Relaxed structures from a DFT study of Cr(CO)6 adsorbed on bare NiSi(010), in the setting Pnma, whose b is the shortest axis

They can include metastable forms and reference structures, such as a clean host or a free molecule. Learned potentials proposed many of the starting structures, and made any amorphous part.

A slab (C6CrNi40O6Si40), relaxed in r2SCAN+rVV10 with the first 32 atoms held:
93
Lattice="10.1792 0 0 0 11.0949 0 0 0 28" pbc="T T F"
Si 4.181 0.468 5
Si 9.271 0.468 5
Si 1.636 2.305 5
Si 6.726 2.305 5
Ni 5.048 3.819 5
Ni 10.138 3.819 5
Ni 2.503 4.502 5
Ni 7.593 4.502 5
Si 4.181 6.016 5
Si 9.271 6.016 5
Si 1.636 7.853 5
Si 6.726 7.853 5
Ni 5.048 9.367 5
Ni 10.138 9.367 5
Ni 2.503 10.049 5
Ni 7.593 10.049 5
Ni 2.586 1.046 6.674
Ni 7.676 1.046 6.674
Ni 0.041 1.728 6.674
Ni 5.131 1.728 6.674
Si 3.453 3.242 6.674
Si 8.543 3.242 6.674
Si 0.908 5.079 6.674
Si 5.998 5.079 6.674
Ni 2.586 6.593 6.674
Ni 7.676 6.593 6.674
Ni 0.041 7.276 6.674
Ni 5.131 7.276 6.674
Si 3.453 8.79 6.674
Si 8.543 8.79 6.674
Si 0.908 10.627 6.674
Si 5.998 10.627 6.674
Si 4.149 0.42 8.293
Si 9.3 0.441 8.332
Si 1.627 2.306 8.331
Si 6.74 2.383 8.264
Ni 10.127 3.824 8.346
Ni 7.579 4.543 8.335
Si 4.17 6.023 8.35
Si 9.269 6.04 8.35
Si 1.61 7.844 8.341
Ni 5.025 9.342 8.349
Ni 2.466 10.035 8.347
Ni 7.602 10.043 8.328
Ni 5.034 3.856 8.37
Ni 2.489 4.49 8.38
Si 6.724 7.853 8.351
Ni 10.13 9.359 8.357
Ni 5.164 1.742 9.837
Ni 7.663 1.08 9.882
Si 6.041 10.649 9.933
Ni 2.599 1.027 10.003
Ni 0.049 1.71 10.004
Si 3.456 3.171 10.004
Si 8.521 3.229 9.98
Si 0.873 5.088 10.031
Ni 2.557 6.592 9.997
Ni 7.687 6.635 10.041
Si 3.41 8.777 10.031
Si 6.006 5.128 10.064
Ni 0.018 7.267 10.088
Ni 5.097 7.259 10.061
Si 8.622 8.863 10.081
Si 0.885 10.626 10.091
Si 4.381 0.476 11.539
Ni 10.068 3.748 11.523
Ni 4.989 3.829 11.523
Ni 2.437 4.415 11.479
Ni 5.045 9.434 11.46
Si 9.139 0.628 11.648
Si 6.703 2.283 11.639
Ni 7.529 4.418 11.557
Si 1.591 7.991 11.598
Si 6.723 7.998 11.562
Ni 7.563 10.127 11.553
Si 1.622 2.316 11.673
Si 9.248 5.845 11.655
Si 4.039 5.979 11.716
Ni 2.548 10.144 11.682
Ni 10.11 9.547 11.908
C 2.748 7.913 13.049
O 3.724 7.04 13.129
C 2.022 0.104 13.152
O 1.752 1.352 13.162
C 9.487 8.937 13.473
Cr 2.079 9.529 14.052
O 8.92 8.53 14.382
C 3.697 9.885 14.813
O 4.738 10.114 15.243
C 1.104 10.62 15.208
C 1.754 8.2 15.346
O 0.527 0.226 15.907
O 1.576 7.401 16.142

A slab (C6CrNi40O6Si40), relaxed in r2SCAN+rVV10 with the first 32 atoms held:
93
Lattice="10.1792 0 0 0 11.0949 0 0 0 28" pbc="T T F"
Si 4.181 0.468 5
Si 9.271 0.468 5
Si 1.636 2.305 5
Si 6.726 2.305 5
Ni 5.048 3.819 5
Ni 10.138 3.819 5
Ni 2.503 4.502 5
Ni 7.593 4.502 5
Si 4.181 6.016 5
Si 9.271 6.016 5
Si 1.636 7.853 5
Si 6.726 7.853 5
Ni 5.048 9.367 5
Ni 10.138 9.367 5
Ni 2.503 10.049 5
Ni 7.593 10.049 5
Ni 2.586 1.046 6.674
Ni 7.676 1.046 6.674
Ni 0.041 1.728 6.674
Ni 5.131 1.728 6.674
Si 3.453 3.242 6.674
Si 8.543 3.242 6.674
Si 0.908 5.079 6.674
Si 5.998 5.079 6.674
Ni 2.586 6.593 6.674
Ni 7.676 6.593 6.674
Ni 0.041 7.276 6.674
Ni 5.131 7.276 6.674
Si 3.453 8.79 6.674
Si 8.543 8.79 6.674
Si 0.908 10.627 6.674
Si 5.998 10.627 6.674
Si 9.249 0.494 8.345
Ni 5.04 3.775 8.334
Ni 10.13 3.778 8.333
Si 9.272 5.919 8.262
Si 4.158 5.952 8.289
Si 1.654 7.915 8.294
Si 6.715 7.917 8.267
Ni 5.028 9.401 8.338
Si 4.17 0.501 8.371
Si 1.651 2.276 8.362
Si 6.735 2.265 8.389
Ni 2.475 4.463 8.38
Ni 7.578 4.453 8.356
Ni 10.124 9.412 8.368
Ni 2.491 10.09 8.355
Ni 7.578 10.091 8.356
Ni 7.666 6.587 9.836
Ni 0.036 7.253 9.798
Ni 2.568 6.596 9.922
Ni 5.134 7.261 9.851
Si 8.502 8.721 9.944
Ni 0.046 1.713 9.983
Si 5.978 5.104 9.954
Si 3.449 8.753 9.981
Ni 2.563 1.078 10.137
Ni 5.12 1.696 10.101
Si 3.474 3.243 10.066
Si 8.638 3.303 10.125
Si 0.855 5.064 10.052
Si 0.919 10.63 10.09
Si 6.028 10.614 10.068
Ni 7.688 1.091 10.155
Ni 2.504 4.613 11.505
Ni 7.544 4.68 11.533
Ni 5.045 9.21 11.519
Ni 10.063 9.196 11.468
Si 4.188 0.223 11.629
Si 9.273 0.261 11.646
Si 6.723 2.552 11.602
Ni 5.004 3.946 11.566
Si 4.268 6.1 11.601
Si 9.295 6.167 11.559
Si 6.785 7.722 11.643
Si 1.637 7.8 11.598
Ni 2.454 9.923 11.565
Ni 7.554 9.891 11.552
Si 1.668 2.511 11.721
Ni 10.058 3.982 11.84
O 9.754 1.139 12.989
C 0.268 2.319 12.953
C 1.393 4.756 14.322
O 2.243 5.531 14.311
C 8.876 5.011 14.527
Cr 10.129 3.572 14.604
O 8.095 5.832 14.699
C 8.585 2.512 14.922
O 7.635 1.918 15.146
C 1.108 2.168 15.101
O 1.804 1.321 15.428
C 0.043 4.021 16.416
O 0.121 4.28 17.528

A slab (C6CrNi40O6Si40), relaxed in r2SCAN+rVV10 with the first 32 atoms held:
93
Lattice="10.1792 0 0 0 11.0949 0 0 0 28" pbc="T T F"
Si 4.181 0.468 5
Si 9.271 0.468 5
Si 1.636 2.305 5
Si 6.726 2.305 5
Ni 5.048 3.819 5
Ni 10.138 3.819 5
Ni 2.503 4.502 5
Ni 7.593 4.502 5
Si 4.181 6.016 5
Si 9.271 6.016 5
Si 1.636 7.853 5
Si 6.726 7.853 5
Ni 5.048 9.367 5
Ni 10.138 9.367 5
Ni 2.503 10.049 5
Ni 7.593 10.049 5
Ni 2.586 1.046 6.674
Ni 7.676 1.046 6.674
Ni 0.041 1.728 6.674
Ni 5.131 1.728 6.674
Si 3.453 3.242 6.674
Si 8.543 3.242 6.674
Si 0.908 5.079 6.674
Si 5.998 5.079 6.674
Ni 2.586 6.593 6.674
Ni 7.676 6.593 6.674
Ni 0.041 7.276 6.674
Ni 5.131 7.276 6.674
Si 3.453 8.79 6.674
Si 8.543 8.79 6.674
Si 0.908 10.627 6.674
Si 5.998 10.627 6.674
Si 4.18 5.831 8.175
Si 9.266 5.835 8.193
Si 1.623 8.043 8.18
Si 6.722 8.023 8.19
Si 4.144 0.55 8.385
Si 9.26 0.57 8.41
Si 6.743 2.204 8.423
Ni 5.038 3.718 8.351
Ni 10.12 3.707 8.38
Ni 2.468 4.395 8.355
Ni 7.561 4.385 8.396
Ni 4.996 9.468 8.366
Ni 10.105 9.484 8.387
Ni 7.582 10.149 8.38
Ni 2.471 10.151 8.375
Si 1.648 2.193 8.454
Ni 2.579 6.626 9.563
Ni 7.673 6.606 9.639
Ni 0.038 7.254 9.618
Ni 5.102 7.266 9.579
Si 0.879 5.155 9.893
Si 5.952 5.183 9.89
Si 8.514 8.698 9.911
Si 3.374 8.747 9.974
Ni 5.109 1.689 10.097
Si 6.029 10.573 10.124
Ni 0.029 1.687 10.172
Si 3.486 3.329 10.163
Si 8.562 3.26 10.22
Si 1.001 10.549 10.213
Ni 7.635 1.1 10.29
Ni 2.586 1.114 10.35
Ni 5.04 8.944 11.445
Ni 7.521 4.84 11.479
Ni 2.461 4.99 11.478
Si 1.682 7.425 11.49
Ni 10.114 8.948 11.473
Si 9.242 0.062 11.625
Ni 10.09 4.165 11.592
Ni 4.939 4.274 11.58
Si 9.309 6.372 11.568
Si 4.262 6.491 11.568
Si 6.843 7.497 11.598
Ni 7.53 9.725 11.577
Si 4.276 0.094 11.688
Si 6.5 2.649 11.717
Si 1.628 2.718 11.741
Ni 2.504 9.707 11.925
O 9.916 0.688 13.245
C 5.024 0.95 13.226
O 5.936 2.015 13.202
C 0.932 0.961 13.317
Cr 2.665 1.139 13.351
C 2.215 9.366 13.644
C 2.971 2.834 13.998
C 5.207 0.065 14.231
O 3.215 3.853 14.473
O 2.049 8.953 14.701
O 5.367 10.385 15.07
C 2.607 0.727 15.156
O 2.504 0.523 16.278

A slab (C6CrNi40O6Si40), relaxed in r2SCAN+rVV10 with the first 32 atoms held:
93
Lattice="10.1792 0 0 0 11.0949 0 0 0 28" pbc="T T F"
Si 4.181 0.468 5
Si 9.271 0.468 5
Si 1.636 2.305 5
Si 6.726 2.305 5
Ni 5.048 3.819 5
Ni 10.138 3.819 5
Ni 2.503 4.502 5
Ni 7.593 4.502 5
Si 4.181 6.016 5
Si 9.271 6.016 5
Si 1.636 7.853 5
Si 6.726 7.853 5
Ni 5.048 9.367 5
Ni 10.138 9.367 5
Ni 2.503 10.049 5
Ni 7.593 10.049 5
Ni 2.586 1.046 6.674
Ni 7.676 1.046 6.674
Ni 0.041 1.728 6.674
Ni 5.131 1.728 6.674
Si 3.453 3.242 6.674
Si 8.543 3.242 6.674
Si 0.908 5.079 6.674
Si 5.998 5.079 6.674
Ni 2.586 6.593 6.674
Ni 7.676 6.593 6.674
Ni 0.041 7.276 6.674
Ni 5.131 7.276 6.674
Si 3.453 8.79 6.674
Si 8.543 8.79 6.674
Si 0.908 10.627 6.674
Si 5.998 10.627 6.674
Si 9.282 5.835 8.185
Si 4.184 5.872 8.2
Si 1.626 8.034 8.197
Si 6.706 8.037 8.178
Ni 2.48 4.399 8.35
Si 4.171 0.575 8.431
Si 9.272 0.561 8.408
Si 1.643 2.183 8.442
Si 6.695 2.219 8.382
Ni 5.024 3.735 8.39
Ni 10.134 3.709 8.365
Ni 7.563 4.391 8.387
Ni 4.997 9.473 8.362
Ni 10.093 9.474 8.4
Ni 2.49 10.148 8.366
Ni 7.572 10.143 8.37
Ni 2.58 6.619 9.601
Ni 7.675 6.62 9.569
Ni 0.017 7.252 9.632
Ni 5.112 7.303 9.667
Si 0.888 5.146 9.902
Si 5.963 5.193 9.901
Si 8.447 8.718 9.987
Si 3.4 8.761 9.997
Ni 7.635 1.091 10.13
Ni 0.032 1.652 10.245
Si 3.482 3.3 10.169
Si 8.614 3.297 10.182
Si 1.048 10.519 10.198
Si 6.055 10.502 10.176
Ni 2.594 1.097 10.3
Ni 5.106 1.647 10.274
Ni 2.47 4.939 11.512
Ni 7.565 4.959 11.47
Si 1.693 7.393 11.534
Si 6.803 7.362 11.532
Ni 10.111 8.937 11.475
Si 9.186 11.055 11.472
Si 6.69 2.773 11.565
Ni 4.974 4.194 11.586
Ni 10.091 4.169 11.612
Si 4.249 6.399 11.576
Si 9.394 6.378 11.597
Si 1.611 2.739 11.679
Ni 5.01 8.854 11.684
Si 4.257 11.073 11.771
Ni 2.441 9.633 11.857
Ni 7.472 9.633 11.88
O 7.053 1.988 13.233
C 6.587 0.891 13.462
C 1.829 9.907 13.519
C 7.505 9.371 13.843
Cr 5.778 10.466 13.827
C 4.847 8.77 14.164
C 4.317 0.403 14.355
O 8.303 8.812 14.475
O 1.389 10.015 14.567
O 4.333 7.869 14.653
O 3.514 1.117 14.768
C 6.24 10.555 15.616
O 6.531 10.643 16.718

A slab (C6CrNi40O6Si40), relaxed in r2SCAN+rVV10 with the first 32 atoms held:
93
Lattice="10.1792 0 0 0 11.0949 0 0 0 28" pbc="T T F"
Si 4.181 0.468 5
Si 9.271 0.468 5
Si 1.636 2.305 5
Si 6.726 2.305 5
Ni 5.048 3.819 5
Ni 10.138 3.819 5
Ni 2.503 4.502 5
Ni 7.593 4.502 5
Si 4.181 6.016 5
Si 9.271 6.016 5
Si 1.636 7.853 5
Si 6.726 7.853 5
Ni 5.048 9.367 5
Ni 10.138 9.367 5
Ni 2.503 10.049 5
Ni 7.593 10.049 5
Ni 2.586 1.046 6.674
Ni 7.676 1.046 6.674
Ni 0.041 1.728 6.674
Ni 5.131 1.728 6.674
Si 3.453 3.242 6.674
Si 8.543 3.242 6.674
Si 0.908 5.079 6.674
Si 5.998 5.079 6.674
Ni 2.586 6.593 6.674
Ni 7.676 6.593 6.674
Ni 0.041 7.276 6.674
Ni 5.131 7.276 6.674
Si 3.453 8.79 6.674
Si 8.543 8.79 6.674
Si 0.908 10.627 6.674
Si 5.998 10.627 6.674
Si 4.163 0.464 8.343
Si 9.249 0.466 8.316
Si 1.652 2.315 8.337
Si 6.726 2.309 8.341
Ni 10.126 3.829 8.32
Ni 2.49 4.488 8.331
Ni 7.591 4.527 8.305
Si 4.182 5.971 8.294
Si 1.591 7.871 8.329
Si 6.758 7.876 8.345
Ni 7.593 10.061 8.338
Ni 5.025 3.792 8.361
Si 9.28 6.038 8.369
Ni 5.053 9.365 8.364
Ni 10.106 9.37 8.351
Ni 2.485 10.048 8.409
Ni 0.014 1.759 9.918
Si 6.027 5.098 9.948
Ni 2.583 6.567 9.886
Ni 5.136 7.227 9.922
Ni 7.692 1.1 10.044
Ni 5.129 1.714 10.017
Si 8.524 3.32 10.009
Si 0.921 5.035 10.017
Ni 7.689 6.663 10.033
Si 3.479 8.716 10.028
Si 0.82 10.671 10.032
Si 6.089 10.652 9.994
Ni 2.557 1.081 10.079
Si 3.41 3.246 10.071
Ni 0.038 7.265 10.106
Si 8.526 8.849 10.111
Ni 2.457 10.047 11.442
Si 4.233 0.279 11.523
Ni 5.008 3.865 11.487
Ni 5.223 9.247 11.492
Si 6.771 2.503 11.602
Ni 10.05 3.78 11.561
Ni 7.498 4.665 11.601
Si 1.692 7.944 11.626
Si 9.328 0.605 11.713
Si 1.554 2.329 11.689
Ni 2.421 4.463 11.675
Si 9.337 5.906 11.653
Si 4.266 5.977 11.72
Ni 10.109 9.478 11.676
Si 6.415 7.186 11.908
Ni 7.649 10.154 11.858
C 2.579 6.498 12.585
C 5.739 10.37 12.919
O 5.079 0.401 13.071
O 2.011 5.652 13.31
C 8.39 9.002 13.328
O 9.533 8.736 13.555
Cr 6.528 8.854 13.754
C 4.805 8.466 14.418
C 7.096 7.292 14.657
O 3.764 8.265 14.848
O 7.473 6.368 15.215
C 6.849 9.943 15.228
O 7.048 10.643 16.109

A slab (C6CrNi40O6Si40), relaxed in rev-vdW-DF2 with the first 32 atoms held:
93
Lattice="10.2708 0 0 0 11.1947 0 0 0 28.252" pbc="T T F"
Si 4.219 0.472 5.045
Si 9.354 0.472 5.045
Si 1.651 2.326 5.045
Si 6.787 2.326 5.045
Ni 5.093 3.853 5.045
Ni 10.229 3.853 5.045
Ni 2.526 4.543 5.045
Ni 7.661 4.543 5.045
Si 4.219 6.07 5.045
Si 9.354 6.07 5.045
Si 1.651 7.924 5.045
Si 6.787 7.924 5.045
Ni 5.093 9.451 5.045
Ni 10.229 9.451 5.045
Ni 2.526 10.139 5.045
Ni 7.661 10.139 5.045
Ni 2.609 1.055 6.734
Ni 7.745 1.055 6.734
Ni 0.041 1.744 6.734
Ni 5.177 1.744 6.734
Si 3.484 3.271 6.734
Si 8.62 3.271 6.734
Si 0.916 5.125 6.734
Si 6.052 5.125 6.734
Ni 2.609 6.652 6.734
Ni 7.745 6.652 6.734
Ni 0.041 7.341 6.734
Ni 5.177 7.341 6.734
Si 3.484 8.869 6.734
Si 8.62 8.869 6.734
Si 0.916 10.723 6.734
Si 6.052 10.723 6.734
Si 4.194 0.494 8.43
Si 9.321 0.494 8.413
Si 1.65 2.306 8.424
Si 6.787 2.294 8.449
Ni 5.085 3.82 8.395
Ni 10.216 3.825 8.401
Ni 2.495 4.511 8.447
Ni 7.647 4.5 8.429
Si 4.182 6.025 8.375
Si 9.341 5.998 8.354
Si 1.649 7.965 8.382
Si 6.761 7.967 8.355
Ni 5.072 9.477 8.407
Ni 10.213 9.493 8.444
Ni 2.509 10.166 8.421
Ni 7.645 10.17 8.425
Ni 0.031 7.315 9.936
Si 6.036 5.133 10.046
Ni 7.721 6.648 9.962
Ni 2.585 6.657 10.04
Ni 5.172 7.319 9.976
Si 8.584 8.805 10.039
Ni 0.048 1.731 10.056
Ni 5.169 1.711 10.145
Si 3.517 3.268 10.121
Si 0.871 5.101 10.137
Si 3.488 8.839 10.071
Si 6.081 10.716 10.132
Ni 2.591 1.089 10.189
Ni 7.756 1.102 10.215
Si 8.714 3.32 10.198
Si 0.94 10.734 10.159
Ni 2.52 4.604 11.591
Ni 7.601 4.657 11.63
Ni 10.16 9.326 11.562
Ni 5.084 9.351 11.617
Ni 7.619 10.011 11.641
Si 4.229 0.287 11.741
Si 9.348 0.287 11.727
Si 6.768 2.516 11.722
Ni 5.047 3.944 11.66
Si 4.275 6.102 11.708
Si 9.347 6.151 11.655
Si 6.815 7.849 11.75
Si 1.65 7.917 11.713
Ni 2.491 10.048 11.655
Si 1.691 2.488 11.817
Ni 10.158 3.986 11.935
C 0.269 2.332 13.048
O 9.814 1.17 13.096
C 1.512 4.76 14.45
O 2.377 5.53 14.475
Cr 0.026 3.611 14.709
C 9.123 5.122 14.657
O 8.399 6.001 14.854
C 8.706 2.619 15.037
C 1.149 2.167 15.197
O 7.723 2.07 15.277
O 1.829 1.298 15.528
C 0.131 4.03 16.532
O 0.21 4.266 17.657

A slab (C6CrNi40O6Si40), relaxed in vdW-DF2 with the first 32 atoms held:
93
Lattice="10.5823 0 0 0 11.5342 0 0 0 29.1088" pbc="T T F"
Si 4.347 0.486 5.198
Si 9.638 0.486 5.198
Si 1.701 2.396 5.198
Si 6.992 2.396 5.198
Ni 5.248 3.97 5.198
Ni 10.54 3.97 5.198
Ni 2.602 4.68 5.198
Ni 7.894 4.68 5.198
Si 4.347 6.254 5.198
Si 9.638 6.254 5.198
Si 1.701 8.164 5.198
Si 6.992 8.164 5.198
Ni 5.248 9.738 5.198
Ni 10.54 9.738 5.198
Ni 2.602 10.447 5.198
Ni 7.894 10.447 5.198
Ni 2.688 1.087 6.938
Ni 7.98 1.087 6.938
Ni 0.043 1.796 6.938
Ni 5.334 1.796 6.938
Si 3.59 3.37 6.938
Si 8.881 3.37 6.938
Si 0.944 5.28 6.938
Si 6.236 5.28 6.938
Ni 2.688 6.854 6.938
Ni 7.98 6.854 6.938
Ni 0.043 7.564 6.938
Ni 5.334 7.564 6.938
Si 3.59 9.138 6.938
Si 8.881 9.138 6.938
Si 0.944 11.048 6.938
Si 6.236 11.048 6.938
Si 9.59 0.47 8.635
Ni 5.257 3.978 8.647
Ni 10.545 3.985 8.646
Si 4.319 6.215 8.639
Si 9.599 6.21 8.617
Si 1.674 8.208 8.632
Si 6.939 8.193 8.623
Si 4.306 0.485 8.664
Si 1.69 2.404 8.664
Si 6.971 2.388 8.679
Ni 2.614 4.631 8.699
Ni 7.885 4.637 8.652
Ni 5.249 9.78 8.656
Ni 10.542 9.789 8.696
Ni 2.613 10.432 8.667
Ni 7.892 10.433 8.667
Ni 0.015 1.765 10.327
Si 0.937 5.368 10.331
Ni 2.666 6.898 10.344
Ni 7.924 6.882 10.303
Ni 0.004 7.523 10.3
Si 8.848 9.052 10.347
Ni 5.322 1.733 10.415
Si 3.637 3.309 10.423
Si 8.899 3.338 10.39
Si 6.236 5.307 10.373
Ni 5.305 7.494 10.363
Si 3.631 9.082 10.376
Si 0.986 11.118 10.423
Si 6.283 11.083 10.409
Ni 2.664 1.153 10.474
Ni 7.968 1.161 10.501
Ni 2.53 4.657 11.84
Ni 10.502 9.683 11.805
Ni 5.219 4.024 11.945
Ni 10.457 4.137 11.872
Ni 7.87 4.696 11.902
Ni 5.267 9.716 11.906
Ni 2.594 10.38 11.909
Ni 7.897 10.382 11.921
Si 9.676 0.321 12.046
Si 1.686 8.25 12.031
Si 4.348 0.302 12.054
Si 1.528 2.549 12.108
Si 6.973 2.559 12.116
Si 4.291 6.145 12.055
Si 9.563 6.271 12.079
Si 7.024 8.228 12.084
O 10.332 0.988 13.54
C 0.806 1.78 13.752
O 4.43 2.785 14.858
C 3.321 2.541 15.094
O 0.895 5.203 15.338
C 1.11 4.075 15.451
Cr 1.497 2.169 15.641
O 2.066 10.649 15.646
C 1.866 0.25 15.689
C 10.253 1.843 16.275
O 9.177 1.659 16.638
C 2.073 2.41 17.503
O 2.399 2.535 18.601

A slab (C6CrNi40O6Si40), relaxed in rev-vdW-DF2 with the first 32 atoms held:
93
Lattice="10.2708 0 0 0 11.1947 0 0 0 28.252" pbc="T T F"
Si 4.219 0.472 5.045
Si 9.354 0.472 5.045
Si 1.651 2.326 5.045
Si 6.787 2.326 5.045
Ni 5.093 3.853 5.045
Ni 10.229 3.853 5.045
Ni 2.526 4.543 5.045
Ni 7.661 4.543 5.045
Si 4.219 6.07 5.045
Si 9.354 6.07 5.045
Si 1.651 7.924 5.045
Si 6.787 7.924 5.045
Ni 5.093 9.451 5.045
Ni 10.229 9.451 5.045
Ni 2.526 10.139 5.045
Ni 7.661 10.139 5.045
Ni 2.609 1.055 6.734
Ni 7.745 1.055 6.734
Ni 0.041 1.744 6.734
Ni 5.177 1.744 6.734
Si 3.484 3.271 6.734
Si 8.62 3.271 6.734
Si 0.916 5.125 6.734
Si 6.052 5.125 6.734
Ni 2.609 6.652 6.734
Ni 7.745 6.652 6.734
Ni 0.041 7.341 6.734
Ni 5.177 7.341 6.734
Si 3.484 8.869 6.734
Si 8.62 8.869 6.734
Si 0.916 10.723 6.734
Si 6.052 10.723 6.734
Si 4.216 5.95 8.291
Si 9.358 5.906 8.271
Si 1.628 8.085 8.284
Si 6.75 8.089 8.263
Ni 10.223 3.751 8.427
Ni 2.505 4.444 8.418
Ni 5.042 9.556 8.441
Ni 2.512 10.226 8.431
Ni 7.637 10.223 8.432
Si 4.192 0.578 8.496
Si 9.341 0.561 8.478
Si 1.645 2.208 8.509
Si 6.74 2.239 8.455
Ni 5.069 3.782 8.46
Ni 7.632 4.433 8.455
Ni 10.182 9.551 8.465
Ni 2.599 6.679 9.717
Ni 7.742 6.684 9.678
Ni 0.014 7.308 9.766
Ni 5.159 7.372 9.806
Si 0.907 5.175 9.982
Si 6.029 5.232 9.988
Si 3.448 8.85 10.088
Si 8.537 8.809 10.067
Ni 7.707 1.099 10.209
Si 3.51 3.328 10.244
Ni 0.036 1.674 10.314
Ni 5.151 1.671 10.339
Si 8.694 3.328 10.254
Si 1.046 10.628 10.257
Si 6.115 10.598 10.259
Ni 2.618 1.102 10.375
Si 9.28 0.02 11.61
Ni 2.484 4.942 11.62
Ni 7.64 4.985 11.579
Si 1.694 7.499 11.648
Ni 10.206 9.082 11.567
Si 6.753 2.785 11.659
Ni 5.021 4.207 11.675
Ni 10.195 4.163 11.7
Si 4.271 6.405 11.69
Si 9.504 6.373 11.743
Si 6.904 7.467 11.659
Si 1.632 2.72 11.802
Si 4.293 11.181 11.834
Ni 5.029 8.871 11.909
Ni 2.463 9.75 11.941
Ni 7.545 9.766 11.943
O 7.132 2.008 13.369
C 6.655 0.905 13.587
C 1.841 10.037 13.612
Cr 5.822 10.569 13.856
C 4.875 8.792 14.024
C 7.556 9.538 13.954
C 4.358 0.44 14.341
O 4.39 7.924 14.632
O 8.397 9.017 14.579
O 1.407 10.15 14.67
O 3.577 1.194 14.753
C 6.087 10.518 15.696
O 6.244 10.511 16.835

A slab (C6CrNi40O6Si40), relaxed in vdW-DF2 with the first 32 atoms held:
93
Lattice="10.5823 0 0 0 11.5342 0 0 0 29.1088" pbc="T T F"
Si 4.347 0.486 5.198
Si 9.638 0.486 5.198
Si 1.701 2.396 5.198
Si 6.992 2.396 5.198
Ni 5.248 3.97 5.198
Ni 10.54 3.97 5.198
Ni 2.602 4.68 5.198
Ni 7.894 4.68 5.198
Si 4.347 6.254 5.198
Si 9.638 6.254 5.198
Si 1.701 8.164 5.198
Si 6.992 8.164 5.198
Ni 5.248 9.738 5.198
Ni 10.54 9.738 5.198
Ni 2.602 10.447 5.198
Ni 7.894 10.447 5.198
Ni 2.688 1.087 6.938
Ni 7.98 1.087 6.938
Ni 0.043 1.796 6.938
Ni 5.334 1.796 6.938
Si 3.59 3.37 6.938
Si 8.881 3.37 6.938
Si 0.944 5.28 6.938
Si 6.236 5.28 6.938
Ni 2.688 6.854 6.938
Ni 7.98 6.854 6.938
Ni 0.043 7.564 6.938
Ni 5.334 7.564 6.938
Si 3.59 9.138 6.938
Si 8.881 9.138 6.938
Si 0.944 11.048 6.938
Si 6.236 11.048 6.938
Si 9.611 0.469 8.647
Si 6.947 2.411 8.642
Si 4.316 6.239 8.642
Si 9.613 6.211 8.617
Si 1.667 8.214 8.627
Si 6.936 8.21 8.618
Ni 7.89 10.433 8.649
Si 4.293 0.483 8.651
Si 1.682 2.389 8.671
Ni 5.248 3.999 8.67
Ni 10.553 3.982 8.659
Ni 2.611 4.641 8.656
Ni 7.898 4.637 8.672
Ni 5.233 9.788 8.68
Ni 10.539 9.783 8.684
Ni 2.61 10.43 8.667
Ni 2.657 6.912 10.307
Ni 7.949 6.901 10.288
Ni 10.576 7.517 10.328
Ni 7.947 1.128 10.37
Ni 0.034 1.724 10.409
Ni 5.288 1.726 10.403
Si 3.599 3.338 10.406
Si 8.938 3.322 10.401
Si 0.967 5.332 10.365
Si 6.231 5.362 10.363
Ni 5.276 7.551 10.387
Si 8.863 9.105 10.398
Si 6.291 11.045 10.417
Si 1.051 11.052 10.43
Ni 2.683 1.143 10.472
Si 3.579 9.154 10.485
Si 6.947 2.585 11.938
Ni 5.209 4.046 11.894
Ni 10.519 4.041 11.922
Ni 2.57 4.699 11.918
Ni 7.875 4.705 11.862
Ni 10.526 9.706 11.876
Si 9.601 0.304 11.982
Si 1.661 8.164 12.019
Si 7.013 8.181 12.023
Ni 5.285 9.711 12.017
Si 4.455 0.287 12.121
Si 1.671 2.566 12.097
Si 4.322 6.175 12.077
Si 9.625 6.183 12.062
Ni 7.846 10.373 12.057
Ni 2.567 10.379 12.24
C 2.011 10.803 13.949
Cr 6.096 11.175 14.664
C 4.678 0.971 14.844
C 7.386 1.098 14.751
C 4.947 9.597 14.819
C 7.677 10.017 14.815
O 8.189 1.893 15.006
O 1.637 10.988 15.021
O 3.921 1.806 15.116
O 4.322 8.662 15.092
O 8.603 9.404 15.144
C 6.109 11.179 16.558
O 6.1 11.173 17.713
